Relaxed structures from a DFT study of F on Se's site beside a vacancy of Se in the same plane in free-standing monolayer 2H-WSe2

They can include metastable forms and reference structures, such as a clean host or a free molecule. Learned potentials proposed many of the starting structures, and made any amorphous part.

A slab (FSe70W36, charge -2, net moment 1 μB), relaxed in r2SCAN+rVV10:
107
Lattice="19.7951 0 0 -9.8975 17.143 0 0 0 19" pbc="T T F"
Se -1.655 4.877 7.61
Se 1.733 4.776 7.825
Se 16.499 1.931 7.903
Se 14.792 4.771 7.898
Se -3.339 7.629 7.898
Se 0.026 7.613 7.912
Se 3.272 1.909 7.978
Se 6.596 1.907 8.018
Se 9.889 1.908 8.038
Se 13.177 1.899 7.992
Se -0.101 1.962 7.966
Se 4.95 4.763 8.027
Se 11.52 4.764 8.018
Se 3.316 7.618 8.016
Se 13.165 7.631 7.993
Se -4.958 10.489 7.989
Se -1.642 10.489 7.965
Se 1.668 10.487 8.007
Se 11.53 10.481 8.039
Se -6.6 13.331 8.021
Se -3.292 13.34 8.009
Se 0.016 13.344 8.025
Se 9.884 13.334 8.048
Se -8.257 16.176 7.975
Se -4.941 16.189 8.006
Se -1.64 16.195 8.028
Se 1.664 16.195 8.038
Se 4.987 16.217 8.048
Se 8.279 16.207 8.02
Se 8.233 4.765 8.054
Se 6.591 7.62 8.06
Se 9.874 7.621 8.052
Se 4.954 10.483 8.066
Se 8.236 10.48 8.069
Se 3.32 13.347 8.056
Se 6.606 13.349 8.065
W -0.003 5.536 9.412
W 16.548 5.606 9.446
W 1.554 2.972 9.517
W -1.807 3.206 9.462
W 0.051 0.017 9.636
W 14.866 2.872 9.596
W 13.205 5.717 9.64
W -1.67 8.532 9.56
W 1.64 8.556 9.633
W 14.842 8.564 9.622
W -6.624 17.125 9.648
W 6.595 0.005 9.681
W 9.905 0.002 9.697
W 13.215 0.027 9.689
W 16.561 0.088 9.666
W 4.927 2.847 9.663
W 8.233 2.851 9.703
W 11.557 2.862 9.684
W 3.241 5.686 9.651
W 6.576 5.711 9.716
W 9.896 5.71 9.709
W 4.936 8.563 9.715
W 8.236 8.57 9.729
W 11.544 8.569 9.694
W -6.589 11.424 9.682
W -3.291 11.417 9.652
W 0.001 11.415 9.663
W 3.288 11.431 9.71
W 6.597 11.444 9.733
W 9.897 11.433 9.717
W -8.243 14.299 9.684
W -4.941 14.286 9.676
W -1.647 14.284 9.683
W 1.658 14.294 9.703
W 4.965 14.315 9.721
W 8.257 14.323 9.714
F 0.185 1.659 10.889
Se 3.156 1.949 11.238
Se 14.966 4.762 11.244
Se -0.069 7.421 11.153
Se -3.256 7.474 11.19
Se 13.258 1.946 11.325
Se 16.673 2.112 11.277
Se 1.447 4.702 11.299
Se 4.877 4.738 11.339
Se 11.588 4.766 11.344
Se 3.236 7.581 11.33
Se 13.231 7.607 11.319
Se -4.92 10.442 11.321
Se -1.65 10.396 11.284
Se 1.615 10.43 11.338
Se -6.588 13.333 11.341
Se -3.295 13.312 11.334
Se -0.005 13.312 11.343
Se -8.245 16.211 11.338
Se -4.968 16.202 11.331
Se -1.654 16.189 11.349
Se 5.008 16.27 11.344
Se 8.3 16.293 11.336
Se 6.559 1.902 11.352
Se 9.907 1.911 11.356
Se 8.236 4.754 11.371
Se 6.575 7.609 11.388
Se 9.906 7.614 11.375
Se 4.929 10.475 11.38
Se 8.249 10.483 11.39
Se 11.565 10.474 11.361
Se 3.302 13.347 11.373
Se 6.611 13.37 11.387
Se 9.91 13.357 11.366
Se 1.67 16.208 11.36

A slab (FSe70W36, charge -2, net moment 1 μB), relaxed in HSE06:
107
Lattice="19.7233 0 0 -9.8616 17.0809 0 0 0 19" pbc="T T F"
Se -1.63 4.848 7.606
Se 1.707 4.829 7.597
Se 4.989 4.726 7.847
Se -3.319 7.627 7.846
Se 0 7.646 7.798
Se 3.321 7.647 7.827
Se 14.756 4.732 7.856
Se 6.591 7.603 7.941
Se 13.135 7.603 7.944
Se -1.651 10.477 7.925
Se 1.649 10.479 7.929
Se 3.204 1.904 7.966
Se 6.561 1.884 7.971
Se 9.861 1.892 7.989
Se 13.159 1.883 7.97
Se 16.524 1.905 7.999
Se 8.234 4.736 7.96
Se 11.502 4.737 7.962
Se 9.863 7.592 7.973
Se -4.938 10.465 7.963
Se 4.939 10.468 7.965
Se 8.221 10.451 7.996
Se 11.504 10.45 7.996
Se -6.578 13.299 8.02
Se -3.302 13.316 8.002
Se -0.001 13.315 7.991
Se 3.301 13.318 8.004
Se 6.576 13.301 8.023
Se 9.861 13.293 8.035
Se -1.656 16.142 8.007
Se 1.656 16.143 8.01
Se -4.984 16.163 8.04
Se 4.985 16.164 8.046
Se -8.259 16.144 8.052
Se 8.252 16.138 8.059
Se -0.034 1.974 8.16
W 0.056 5.543 9.29
W -3.236 5.624 9.391
W 3.274 5.67 9.38
W 1.636 3.254 9.499
W -1.653 8.517 9.507
W 1.646 8.512 9.504
W 4.88 2.867 9.574
W 8.201 2.852 9.632
W 11.521 2.851 9.634
W 14.828 2.865 9.584
W -1.721 3.311 9.551
W 6.561 5.693 9.582
W 9.865 5.689 9.628
W 13.174 5.693 9.586
W -4.923 8.533 9.578
W 4.92 8.532 9.577
W 8.214 8.534 9.631
W 11.51 8.534 9.632
W -3.28 11.385 9.626
W -0.003 11.38 9.607
W 3.28 11.387 9.627
W 3.22 0.034 9.704
W 6.559 0.02 9.663
W 9.86 0.006 9.661
W 13.162 0.022 9.667
W 16.502 0.025 9.716
W -6.564 11.38 9.656
W 6.566 11.38 9.657
W 9.862 11.377 9.67
W -8.207 14.229 9.698
W -4.938 14.246 9.681
W -1.648 14.243 9.661
W 1.646 14.242 9.663
W 4.935 14.246 9.686
W 8.208 14.225 9.701
W 9.859 17.002 9.783
Se -0.002 7.383 11.053
Se -3.222 7.461 11.143
Se 3.22 7.478 11.147
F -0.01 1.251 11.243
Se 3.106 2.09 11.229
Se 4.811 4.772 11.183
Se 14.924 4.766 11.197
Se -1.629 10.361 11.239
Se 1.626 10.359 11.235
Se 6.511 1.948 11.28
Se 9.859 1.922 11.298
Se 13.201 1.946 11.288
Se 16.582 2.085 11.266
Se -0.006 3.969 11.293
Se 8.187 4.758 11.274
Se 11.543 4.758 11.275
Se 6.539 7.575 11.257
Se 9.862 7.581 11.291
Se 13.186 7.575 11.26
Se -4.898 10.395 11.284
Se 4.899 10.394 11.281
Se 8.207 10.414 11.313
Se 11.518 10.414 11.313
Se -6.557 13.259 11.34
Se -3.281 13.268 11.316
Se -0.002 13.258 11.302
Se 3.278 13.267 11.318
Se 6.556 13.257 11.342
Se 9.864 13.26 11.346
Se -1.653 16.146 11.321
Se 1.648 16.145 11.322
Se -4.952 16.173 11.333
Se 4.946 16.17 11.341
Se -8.188 16.088 11.398
Se 8.192 16.083 11.403

A slab (FSe70W36, charge -2, net moment 1 μB), relaxed in HSE06:
107
Lattice="19.7233 0 0 -9.8616 17.0809 0 0 0 19" pbc="T T F"
Se -1.661 4.799 7.676
Se 1.731 4.739 7.809
Se -0.073 1.939 7.947
Se 3.264 1.917 7.935
Se 16.486 1.958 7.925
Se 14.751 4.754 7.896
Se -3.317 7.57 7.899
Se 0.015 7.588 7.868
Se 3.309 7.597 7.947
Se -1.642 10.437 7.933
Se 1.655 10.45 7.949
Se -8.163 16.087 7.858
Se 8.182 16.115 7.891
Se 6.565 1.903 7.99
Se 9.852 1.901 8
Se 13.138 1.898 7.96
Se 4.946 4.742 7.979
Se 8.215 4.744 8.009
Se 11.492 4.747 7.989
Se 6.58 7.588 8
Se 9.853 7.587 8.007
Se 13.131 7.593 7.972
Se -4.931 10.429 7.961
Se 4.936 10.445 7.994
Se 8.213 10.435 8.002
Se 11.502 10.431 7.99
Se -6.557 13.262 7.962
Se -3.278 13.282 7.969
Se 0.007 13.292 7.978
Se 3.297 13.299 7.991
Se 6.567 13.285 7.984
Se 9.855 13.278 7.975
Se -4.917 16.133 7.969
Se -1.638 16.137 7.988
Se 1.648 16.138 7.991
Se 4.951 16.162 7.989
W 0.024 5.538 9.373
W 1.592 2.932 9.52
W -1.741 3.164 9.55
W 16.483 5.565 9.472
W -1.657 8.497 9.539
W 9.893 17.005 9.455
W 3.256 0.003 9.587
W 6.572 0.003 9.642
W 13.159 0.02 9.641
W 16.489 0.068 9.606
W 4.894 2.839 9.632
W 11.513 2.849 9.645
W 14.81 2.868 9.579
W 3.26 5.687 9.593
W 13.162 5.694 9.623
W 1.641 8.527 9.573
W 4.926 8.537 9.643
W 14.795 8.52 9.604
W -6.562 11.377 9.636
W -3.277 11.37 9.615
W 0 11.37 9.613
W 3.278 11.389 9.641
W 9.863 11.389 9.647
W -8.198 14.243 9.6
W -4.927 14.226 9.624
W -1.643 14.23 9.638
W 1.648 14.238 9.647
W 4.943 14.254 9.648
W 8.21 14.265 9.617
W 9.864 -0.001 9.653
W 8.204 2.845 9.662
W 6.565 5.691 9.661
W 9.863 5.689 9.666
W 8.213 8.54 9.667
W 11.507 8.536 9.653
W 6.575 11.399 9.658
F -0.213 2.557 10.826
Se -0.042 7.407 11.116
Se 3.154 1.918 11.231
Se 1.527 4.737 11.236
Se 14.898 4.734 11.246
Se -3.235 7.45 11.184
Se -1.637 10.365 11.245
Se -8.256 16.179 11.233
Se 8.29 16.238 11.235
Se 6.533 1.897 11.306
Se 9.867 1.9 11.311
Se 13.194 1.925 11.281
Se 16.532 2.053 11.26
Se 4.873 4.738 11.288
Se 8.208 4.741 11.324
Se 11.539 4.744 11.307
Se 3.244 7.576 11.264
Se 6.555 7.59 11.32
Se 9.867 7.592 11.323
Se 13.178 7.582 11.291
Se -4.904 10.406 11.282
Se 1.62 10.394 11.274
Se 4.918 10.439 11.305
Se 11.516 10.444 11.305
Se 8.22 10.451 11.318
Se -6.576 13.291 11.283
Se -3.288 13.265 11.286
Se -0.002 13.261 11.289
Se 3.295 13.292 11.304
Se 6.592 13.32 11.305
Se 9.869 13.32 11.272
Se -4.966 16.142 11.27
Se -1.65 16.126 11.305
Se 1.66 16.139 11.307
Se 4.984 16.19 11.281

A slab (FSe70W36, net moment 1 μB), relaxed in r2SCAN+rVV10:
107
Lattice="19.7951 0 0 -9.8975 17.143 0 0 0 19" pbc="T T F"
Se 16.49 2.015 7.719
Se 8.244 10.478 7.749
Se 11.55 10.474 7.744
Se -6.599 13.335 7.736
Se 9.896 13.346 7.739
Se 6.605 13.35 7.748
Se -8.276 16.225 7.723
Se -4.956 16.202 7.742
Se 8.279 16.231 7.725
Se 6.582 1.918 7.763
Se 9.901 1.913 7.768
Se 13.212 1.932 7.772
Se 3.256 1.953 7.757
Se -0.106 2.054 7.766
Se 1.561 4.749 7.823
Se 4.914 4.767 7.782
Se 8.24 4.765 7.765
Se 11.566 4.763 7.766
Se 14.938 4.767 7.803
Se -3.242 7.509 7.81
Se -0.047 7.488 7.834
Se 3.276 7.594 7.788
Se 6.585 7.615 7.766
Se 9.897 7.617 7.756
Se 13.213 7.609 7.757
Se -4.93 10.446 7.755
Se -1.643 10.418 7.785
Se 1.637 10.436 7.776
Se 4.942 10.469 7.764
Se -3.293 13.318 7.752
Se 0.003 13.316 7.763
Se 3.302 13.332 7.757
Se -1.648 16.192 7.756
Se 1.658 16.198 7.761
Se 4.967 16.225 7.751
W 3.274 0.024 9.396
W 6.591 0.004 9.415
W 9.899 0.001 9.424
W 13.21 0.02 9.422
W 16.543 0.049 9.392
W 0.005 0.066 9.376
W 1.605 2.838 9.438
W 4.924 2.857 9.436
W 8.24 2.86 9.428
W 11.556 2.863 9.435
W -1.767 3.118 9.361
W 6.588 5.713 9.434
W 9.901 5.714 9.424
W 13.213 5.718 9.434
W 14.858 8.544 9.43
W 4.94 8.565 9.436
W 8.246 8.576 9.419
W 11.552 8.572 9.414
W -6.593 11.427 9.404
W -3.295 11.411 9.422
W -0.001 11.409 9.434
W 3.294 11.424 9.425
W 6.602 11.441 9.415
W 9.899 11.437 9.405
W -8.249 14.31 9.396
W -4.954 14.287 9.402
W -1.65 14.282 9.417
W 1.655 14.286 9.42
W 4.959 14.305 9.41
W 8.259 14.324 9.404
W 14.865 2.867 9.453
W -3.194 5.623 9.509
W -0.092 5.614 9.549
W 3.268 5.699 9.465
W -1.649 8.518 9.475
W 1.636 8.536 9.456
F 0.195 1.781 10.669
Se 3.262 1.894 11.094
Se 6.587 1.9 11.088
Se 9.896 1.905 11.09
Se 13.208 1.907 11.107
Se 16.617 1.944 11.057
Se 1.622 4.706 11.144
Se 4.942 4.756 11.107
Se 8.248 4.764 11.092
Se 11.552 4.77 11.095
Se 14.86 4.776 11.121
Se -3.31 7.576 11.126
Se 0.004 7.574 11.147
Se 3.296 7.61 11.115
Se 6.6 7.623 11.093
Se 9.9 7.626 11.081
Se 13.196 7.623 11.088
Se -4.952 10.468 11.079
Se -1.653 10.463 11.103
Se 1.65 10.467 11.099
Se 4.954 10.486 11.085
Se 8.253 10.489 11.077
Se 11.549 10.485 11.07
Se -6.606 13.343 11.062
Se -3.307 13.332 11.074
Se 0.001 13.331 11.084
Se 3.312 13.344 11.079
Se 6.613 13.361 11.07
Se 9.902 13.354 11.062
Se -8.273 16.229 11.053
Se -4.971 16.196 11.062
Se -1.656 16.189 11.081
Se 1.661 16.194 11.083
Se 4.991 16.223 11.063
Se 8.289 16.259 11.056
Se -1.647 4.711 11.281

A slab (FSe70W36, net moment 1 μB), relaxed in HSE06:
107
Lattice="19.7233 0 0 -9.8616 17.0809 0 0 0 19" pbc="T T F"
Se 16.425 2 7.728
Se -6.575 13.286 7.746
Se -8.246 16.163 7.739
Se 8.252 16.168 7.74
Se 3.243 1.945 7.772
Se 6.558 1.91 7.772
Se 9.865 1.905 7.776
Se 13.163 1.924 7.78
Se -0.1 2.037 7.783
Se 1.552 4.728 7.837
Se 4.894 4.749 7.791
Se 8.209 4.747 7.773
Se 11.523 4.746 7.773
Se 14.884 4.752 7.812
Se -3.231 7.491 7.817
Se -0.049 7.465 7.842
Se 3.263 7.566 7.796
Se 6.56 7.587 7.774
Se 9.86 7.589 7.763
Se 13.163 7.583 7.764
Se -4.913 10.41 7.765
Se -1.637 10.382 7.795
Se 1.631 10.399 7.786
Se 4.923 10.431 7.773
Se 8.213 10.44 7.758
Se 11.507 10.437 7.752
Se -3.281 13.27 7.762
Se 0.003 13.268 7.773
Se 3.29 13.283 7.767
Se 6.581 13.301 7.759
Se 9.859 13.297 7.75
Se -4.938 16.143 7.754
Se -1.642 16.133 7.765
Se 1.653 16.139 7.77
Se 4.95 16.164 7.764
W 3.264 0.022 9.407
W 6.568 0.003 9.421
W 9.864 0.001 9.429
W 13.161 0.02 9.428
W 16.484 0.046 9.403
W 0.007 0.057 9.393
W 4.908 2.847 9.443
W 8.211 2.85 9.432
W 11.513 2.853 9.439
W -1.762 3.1 9.361
W 6.563 5.692 9.438
W 9.864 5.694 9.428
W 13.164 5.699 9.437
W 4.921 8.533 9.441
W 8.214 8.544 9.424
W 11.509 8.541 9.419
W 14.802 8.515 9.435
W -6.571 11.385 9.41
W -3.283 11.371 9.429
W -0.002 11.369 9.441
W 3.282 11.382 9.432
W 6.577 11.398 9.421
W 9.862 11.395 9.412
W -4.935 14.234 9.409
W -1.644 14.23 9.424
W 1.649 14.234 9.427
W -8.219 14.254 9.404
W 4.941 14.252 9.418
W 8.228 14.269 9.413
W 1.602 2.823 9.453
W 14.81 2.859 9.457
W -3.189 5.62 9.516
W 3.255 5.679 9.471
W -1.644 8.49 9.482
W 1.629 8.505 9.461
W -0.095 5.601 9.554
F 0.223 1.753 10.692
Se 3.259 1.885 11.102
Se 6.566 1.894 11.09
Se 9.86 1.899 11.091
Se 13.158 1.902 11.107
Se 16.551 1.94 11.059
Se 1.614 4.696 11.147
Se 4.925 4.739 11.109
Se 8.218 4.747 11.092
Se 11.51 4.754 11.094
Se 14.804 4.761 11.121
Se -3.302 7.554 11.131
Se 3.283 7.583 11.116
Se 6.576 7.595 11.094
Se 9.863 7.598 11.082
Se 13.146 7.596 11.089
Se -4.935 10.43 11.081
Se -1.648 10.428 11.107
Se 1.644 10.428 11.101
Se 4.935 10.446 11.088
Se 8.222 10.449 11.079
Se 11.506 10.446 11.072
Se -6.58 13.291 11.066
Se -3.295 13.284 11.078
Se 0.001 13.284 11.087
Se 3.299 13.294 11.083
Se 6.588 13.309 11.075
Se 9.866 13.301 11.067
Se -4.95 16.135 11.067
Se -1.649 16.131 11.083
Se 1.654 16.136 11.085
Se -8.237 16.16 11.062
Se 4.971 16.163 11.067
Se 8.255 16.192 11.064
Se 0.003 7.547 11.15
Se -1.652 4.698 11.272

A slab (FSe70W36, net moment 1 μB), relaxed in HSE06:
107
Lattice="19.7233 0 0 -9.8616 17.0809 0 0 0 19" pbc="T T F"
Se -1.648 4.726 7.677
Se -0.01 1.887 7.758
Se 16.423 1.891 7.811
Se 3.288 1.924 7.891
Se 13.148 1.906 7.947
Se 1.648 4.758 7.852
Se 14.816 4.766 7.914
Se -3.297 7.557 7.898
Se 0.019 7.6 7.858
Se -1.642 10.454 7.926
Se -8.233 16.109 7.899
Se -4.932 16.137 7.946
Se 8.228 16.104 7.902
Se 6.574 1.912 7.969
Se 9.862 1.909 7.984
Se 4.923 4.757 7.973
Se 8.217 4.753 8.001
Se 11.512 4.752 7.981
Se 3.298 7.582 7.966
Se 6.576 7.588 8.004
Se 9.86 7.587 8.006
Se 13.144 7.586 7.97
Se -4.934 10.426 7.959
Se 1.656 10.439 7.959
Se 4.937 10.431 7.996
Se 8.217 10.426 8.003
Se 11.503 10.427 7.99
Se -6.578 13.273 7.963
Se -3.288 13.291 7.957
Se 0.008 13.295 7.964
Se 3.297 13.285 7.981
Se 6.578 13.274 7.981
Se 9.859 13.266 7.973
Se -1.64 16.142 7.969
Se 1.65 16.139 7.971
Se 4.941 16.132 7.955
W 18.041 2.902 9.364
W -0.116 5.658 9.43
W -0.011 0.038 9.493
W 1.571 2.858 9.459
W -3.125 5.613 9.493
W -1.635 8.511 9.539
W 3.244 0.025 9.565
W 6.562 0.01 9.62
W 9.867 0.005 9.635
W 13.171 0.017 9.616
W 16.49 0.05 9.56
W 4.897 2.848 9.611
W 8.211 2.849 9.647
W 11.527 2.852 9.633
W 14.856 2.853 9.555
W 3.229 5.672 9.604
W 13.187 5.691 9.619
W -4.911 8.509 9.605
W 1.627 8.513 9.593
W -6.567 11.38 9.634
W -3.283 11.379 9.607
W -0.001 11.379 9.608
W 3.284 11.383 9.641
W -8.223 14.249 9.613
W -4.94 14.24 9.614
W -1.645 14.237 9.622
W 1.651 14.24 9.633
W 4.946 14.247 9.634
W 8.226 14.253 9.622
W 6.557 5.688 9.658
W 9.873 5.688 9.661
W 4.919 8.528 9.653
W 8.217 8.534 9.67
W 11.518 8.532 9.653
W 6.578 11.388 9.658
W 9.865 11.384 9.653
F -0.068 1.946 10.622
Se 3.161 1.933 11.203
Se 16.593 2.022 11.194
Se 1.425 4.681 11.171
Se 14.952 4.737 11.208
Se -3.203 7.478 11.201
Se -0.065 7.473 11.19
Se -1.642 10.388 11.242
Se -8.27 16.204 11.223
Se 8.262 16.216 11.229
Se 6.537 1.9 11.287
Se 9.875 1.902 11.297
Se 13.222 1.926 11.258
Se 4.864 4.73 11.286
Se 8.212 4.739 11.316
Se 11.555 4.741 11.301
Se 3.236 7.556 11.28
Se 6.557 7.582 11.323
Se 9.876 7.585 11.323
Se 13.193 7.573 11.292
Se -4.904 10.408 11.275
Se 1.62 10.402 11.274
Se 4.918 10.434 11.311
Se 8.221 10.442 11.323
Se 11.522 10.438 11.309
Se -6.578 13.299 11.28
Se -3.293 13.28 11.273
Se -0.003 13.275 11.279
Se 3.294 13.295 11.295
Se 6.588 13.312 11.3
Se 9.868 13.309 11.29
Se -1.654 16.136 11.284
Se 1.666 16.146 11.287
Se -4.978 16.159 11.254
Se 4.992 16.187 11.256

A slab (FSe70W36, charge -1), relaxed in HSE06:
107
Lattice="19.7233 0 0 -9.8616 17.0809 0 0 0 19" pbc="T T F"
Se -1.66 4.769 7.668
Se -0.063 1.972 7.837
Se 1.744 4.764 7.759
Se 3.311 1.902 7.873
Se 13.134 1.893 7.945
Se 16.45 1.923 7.865
Se 14.766 4.754 7.895
Se -3.315 7.551 7.908
Se 0.012 7.566 7.869
Se 3.314 7.596 7.947
Se -1.647 10.426 7.938
Se -8.256 16.142 7.93
Se 8.233 16.145 7.947
Se 6.587 1.899 7.959
Se 9.86 1.899 7.98
Se 4.956 4.755 7.955
Se 8.225 4.751 7.994
Se 11.5 4.752 7.98
Se 6.586 7.598 7.998
Se 9.858 7.597 8.009
Se 13.133 7.596 7.974
Se -4.94 10.433 7.971
Se 1.654 10.437 7.953
Se 4.942 10.445 8.001
Se 8.219 10.445 8.015
Se 11.498 10.442 8.005
Se -6.588 13.287 7.984
Se -3.29 13.277 7.97
Se 0.004 13.28 7.974
Se 3.3 13.288 7.991
Se 6.583 13.296 8.001
Se 9.853 13.29 7.999
Se -4.931 16.126 7.955
Se -1.64 16.127 7.972
Se 1.648 16.127 7.977
Se 4.951 16.146 7.977
W 1.633 2.929 9.418
W 0.031 5.496 9.359
W -0.017 0.087 9.539
W 17.956 3.055 9.473
W 16.508 5.539 9.478
W -1.656 8.48 9.543
W 3.252 0.021 9.575
W 6.568 0.005 9.62
W 13.16 0.015 9.626
W 16.483 0.069 9.597
W 4.915 2.842 9.593
W 8.213 2.845 9.641
W 11.516 2.848 9.631
W 14.818 2.849 9.562
W 3.254 5.669 9.576
W 6.571 5.693 9.648
W 13.17 5.691 9.62
W 1.64 8.508 9.573
W 4.929 8.531 9.646
W 14.796 8.514 9.609
W -6.57 11.388 9.649
W -3.281 11.367 9.62
W -0.002 11.36 9.613
W 3.278 11.38 9.644
W -4.935 14.237 9.628
W -1.647 14.226 9.63
W 1.647 14.232 9.64
W -8.229 14.27 9.636
W 0.002 17.078 9.636
W 9.869 5.691 9.659
W 8.217 8.543 9.672
W 11.51 8.539 9.66
W 6.577 11.402 9.669
W 9.863 11.399 9.67
W 4.942 14.254 9.651
W 8.224 14.275 9.65
F -0.141 1.985 10.668
Se -0.04 7.369 11.107
Se 3.171 1.947 11.182
Se 1.501 4.66 11.208
Se 14.904 4.715 11.235
Se -3.231 7.435 11.185
Se -1.638 10.354 11.247
Se -8.264 16.229 11.247
Se 6.539 1.9 11.28
Se 9.868 1.897 11.294
Se 13.194 1.92 11.266
Se 16.539 2.051 11.25
Se 4.878 4.728 11.264
Se 8.212 4.736 11.31
Se 11.542 4.739 11.299
Se 3.242 7.551 11.26
Se 6.558 7.582 11.32
Se 9.87 7.586 11.325
Se 13.182 7.575 11.296
Se -4.907 10.406 11.288
Se 1.618 10.379 11.273
Se 4.916 10.433 11.311
Se 8.218 10.448 11.332
Se 11.518 10.443 11.32
Se -6.58 13.308 11.295
Se -3.29 13.269 11.285
Se -0.005 13.258 11.284
Se 3.288 13.288 11.303
Se 6.583 13.321 11.318
Se 9.866 13.323 11.311
Se -1.654 16.129 11.287
Se 1.657 16.138 11.293
Se -4.968 16.16 11.261
Se 4.977 16.193 11.276
Se 8.259 16.241 11.265

A slab (FSe70W36, charge +1), relaxed in rev-vdW-DF2:
107
Lattice="19.8263 0 0 -9.9132 17.1701 0 0 0 19" pbc="T T F"
Se -1.684 4.776 7.645
Se -0.028 1.897 7.753
Se 16.546 1.934 7.828
Se 1.641 4.779 7.846
Se 3.311 1.93 7.873
Se 13.226 1.922 7.936
Se 14.87 4.795 7.879
Se -3.328 7.615 7.871
Se 0.013 7.605 7.868
Se 13.2 7.634 7.946
Se -4.966 10.489 7.94
Se -1.649 10.498 7.918
Se -6.615 13.345 7.946
Se -3.302 13.357 7.942
Se -8.275 16.193 7.883
Se -4.953 16.219 7.928
Se 4.978 16.227 7.947
Se 8.27 16.193 7.892
Se 6.61 1.924 7.955
Se 9.917 1.921 7.969
Se 4.943 4.784 7.964
Se 8.253 4.78 7.986
Se 11.559 4.78 7.963
Se 3.309 7.618 7.96
Se 6.603 7.629 7.993
Se 9.9 7.631 7.989
Se 1.663 10.485 7.953
Se 4.958 10.484 7.989
Se 8.253 10.484 7.99
Se 11.554 10.487 7.972
Se 6.611 13.346 7.973
Se 9.906 13.34 7.959
Se 0.012 13.359 7.955
Se 3.318 13.355 7.974
Se -1.644 16.226 7.954
Se 1.666 16.225 7.962
W -1.623 2.996 9.39
W -0.005 0.041 9.504
W 1.58 2.847 9.472
W -0.143 5.619 9.456
W -3.188 5.655 9.475
W -1.653 8.538 9.549
W 3.265 0.025 9.567
W 6.599 0.009 9.623
W 9.922 0.008 9.641
W 13.249 0.025 9.627
W 16.589 0.066 9.573
W 4.921 2.863 9.619
W 11.59 2.874 9.638
W 14.944 2.892 9.561
W 3.237 5.694 9.621
W 13.246 5.727 9.618
W 1.631 8.547 9.611
W 14.879 8.562 9.604
W -6.608 11.443 9.637
W -3.303 11.434 9.613
W -0.002 11.432 9.62
W -8.267 14.325 9.619
W -4.966 14.313 9.617
W -1.652 14.31 9.629
W 1.662 14.315 9.643
W 4.976 14.329 9.646
W 8.269 14.331 9.633
W 8.255 2.866 9.653
W 6.587 5.718 9.668
W 9.917 5.722 9.665
W 4.939 8.569 9.667
W 8.254 8.582 9.678
W 11.569 8.581 9.654
W 3.299 11.441 9.655
W 6.609 11.45 9.67
W 9.911 11.447 9.66
F -0.035 1.972 10.665
Se 3.186 1.931 11.236
Se 16.717 2.07 11.202
Se 1.434 4.672 11.203
Se 15.011 4.779 11.23
Se -3.245 7.519 11.218
Se -0.072 7.484 11.211
Se -8.307 16.288 11.249
Se 6.574 1.909 11.311
Se 9.931 1.915 11.322
Se 13.3 1.947 11.284
Se 4.889 4.753 11.316
Se 8.253 4.764 11.343
Se 11.609 4.772 11.324
Se 3.25 7.59 11.317
Se 9.923 7.628 11.349
Se 13.25 7.62 11.312
Se -1.655 10.432 11.27
Se -4.937 10.466 11.299
Se 1.625 10.453 11.308
Se 4.942 10.488 11.345
Se 11.577 10.495 11.334
Se -3.311 13.347 11.297
Se -0.003 13.343 11.308
Se -6.614 13.369 11.305
Se 3.314 13.367 11.327
Se 6.623 13.384 11.332
Se 9.919 13.38 11.319
Se -5.001 16.241 11.277
Se -1.66 16.221 11.31
Se 1.68 16.235 11.315
Se 5.027 16.284 11.288
Se 8.313 16.306 11.261
Se 6.589 7.621 11.355
Se 8.262 10.499 11.354
